Relaxed surfaces of AsP3In4 (I-42m)

Miller indices refer to the conventional cell with roughly a = 5.9 Å, c = 11.9 Å. A slab's termination, or an adsorbate's site, needn't be the most stable one. Unless it was free, the lattice is the bulk crystal's, which may come from another functional.

A (110) slab (3 As, 12 In and 9 P atoms), relaxed in r2SCAN+rVV10 with the first 8 atoms held:
24
Lattice="7.2667 0 0 -2.4209 6.8516 0 0 0 24.8739" pbc="T T F"
P 3.633 0 11.41
In 3.653 2.556 11.366
P -1.21 3.426 11.41
In -1.191 5.982 11.454
P 0 0 13.508
In -0.044 2.547 13.508
As 2.423 3.426 13.508
In 2.43 6.044 13.508
P -1.073 3.319 7.01
P 1.359 6.758 7.01
In -0.863 5.75 7.604
In 3.966 2.335 7.652
As 7.239 0.019 9.322
In -0.021 2.639 9.251
P 2.405 3.438 9.303
In 2.35 5.992 9.251
P 3.602 0.021 15.588
P 6.026 3.449 15.588
In 3.623 2.577 15.73
In -1.24 6.016 15.652
In 0.325 2.373 17.246
In 2.717 5.754 17.246
P 2.537 3.345 17.922
As -2.268 6.743 17.994

A (102) slab (5 As, 20 In and 15 P atoms), relaxed in r2SCAN+rVV10:
40
Lattice="5.934 0 0 0 16.7823 0 0 0 22.8078" pbc="T T F"
As 3.057 2.103 6.89
P 3.037 6.277 7.005
P 3.049 10.52 7.004
P 3.008 14.66 6.995
In 1.742 4.219 7.638
In 1.848 8.403 7.616
In 1.778 16.753 7.646
In 1.774 12.576 7.668
In 4.321 2.09 9.232
In 4.294 6.244 9.243
In 4.346 14.684 9.185
P 5.801 0.002 9.294
P 5.803 4.179 9.324
As 5.801 8.396 9.293
In 4.279 10.537 9.256
P 5.803 12.587 9.321
In 1.337 0.028 11.387
P 2.875 2.091 11.379
In 1.401 4.197 11.382
P 2.884 6.291 11.404
In 1.401 8.385 11.425
P 2.875 10.491 11.429
In 1.337 12.554 11.42
As 2.893 14.682 11.404
As 5.801 4.186 13.515
P 5.803 8.403 13.484
P 5.801 12.58 13.514
P 5.803 16.777 13.486
In 4.279 2.045 13.552
In 4.294 6.338 13.565
In 4.321 10.493 13.576
In 4.346 14.68 13.623
In 1.774 0.006 15.139
In 1.848 4.18 15.192
In 1.742 8.364 15.17
In 1.778 12.611 15.162
P 3.049 2.062 15.804
P 3.037 6.306 15.803
P 3.008 14.705 15.812
As 3.057 10.48 15.918

A (211) slab (4 As, 16 In and 12 P atoms), relaxed in r2SCAN+rVV10 with the first 12 atoms held:
32
Lattice="7.2667 0 0 -0.002 11.1009 0 0 0 24.3569" pbc="T T F"
As 2.421 6.343 10.407
In 7.221 7.157 10.739
P 1.21 2.379 11.055
In 6.074 3.2 11.343
P -0.002 9.515 11.702
In 4.849 10.262 12.007
P 6.054 5.55 12.35
In 3.651 6.339 12.719
As 4.844 1.586 12.997
In 2.377 2.399 13.329
P 3.631 8.722 13.645
In 1.228 9.544 13.933
P 0.938 3.159 7.24
As 0.379 0.869 7.513
In 6.358 4.682 8.045
P 6.356 7.195 8.263
In 5.277 0.842 8.575
In 4.106 7.832 9.118
P 4.675 3.208 9.153
In 2.244 3.895 9.35
P 3.67 10.289 9.661
In 1.168 0.053 10.013
P 2.347 4.813 14.258
In 7.161 5.619 14.693
P 1.201 0.782 14.904
In 6.139 1.674 15.433
In 5.231 9.162 15.593
As 0.229 7.971 15.81
In 3.778 3.978 16.171
P 6.243 4.028 16.443
In 2.985 1.306 16.618
P 5.044 0.011 17.12

A (101) slab (6 As, 24 In and 18 P atoms), relaxed in r2SCAN+rVV10:
48
Lattice="5.934 0 0 0 13.2667 0 0 0 30.2621" pbc="T T F"
As 5.127 0.835 7.438
In 2.627 4.983 8.189
P 5.902 9.382 8.21
P 3.404 2.213 8.408
In 4.672 11.631 8.384
In 1.344 0.802 9.182
In 4.701 7.425 9.334
P 0.11 5.23 9.619
P 2.698 11.977 9.903
In 1.374 9.853 10.322
In 4.546 3.261 10.49
P 2.877 7.902 11.072
P 0.011 1.327 11.306
In 1.348 5.939 11.752
In 4.303 12.676 11.821
As 5.841 10.599 12.401
As 2.936 3.978 12.462
In 4.329 8.581 13.095
In 1.444 1.975 13.275
P 5.865 6.636 13.771
P 2.928 -0.001 13.874
In 1.445 11.265 14.426
In 4.412 4.67 14.52
P 2.888 9.257 15.069
P 5.855 2.68 15.193
In 1.445 7.268 15.743
In 4.412 0.673 15.836
P 5.895 11.938 16.388
P 2.898 5.302 16.491
In 4.411 9.963 16.987
In 1.362 3.356 17.167
As 5.903 7.96 17.8
As 2.874 1.338 17.861
In 1.336 12.528 18.441
In 4.315 5.999 18.511
P 2.978 10.61 18.956
P 5.844 4.036 19.19
In 1.579 8.677 19.772
In 4.341 2.084 19.94
P 5.665 13.227 20.359
P 3.077 6.707 20.643
In 1.734 4.512 20.928
In 4.311 11.135 21.08
In 1.705 0.307 21.878
P 0.437 9.725 21.854
P 2.935 2.555 22.052
In 5.594 6.954 22.073
As 2.16 11.102 22.824
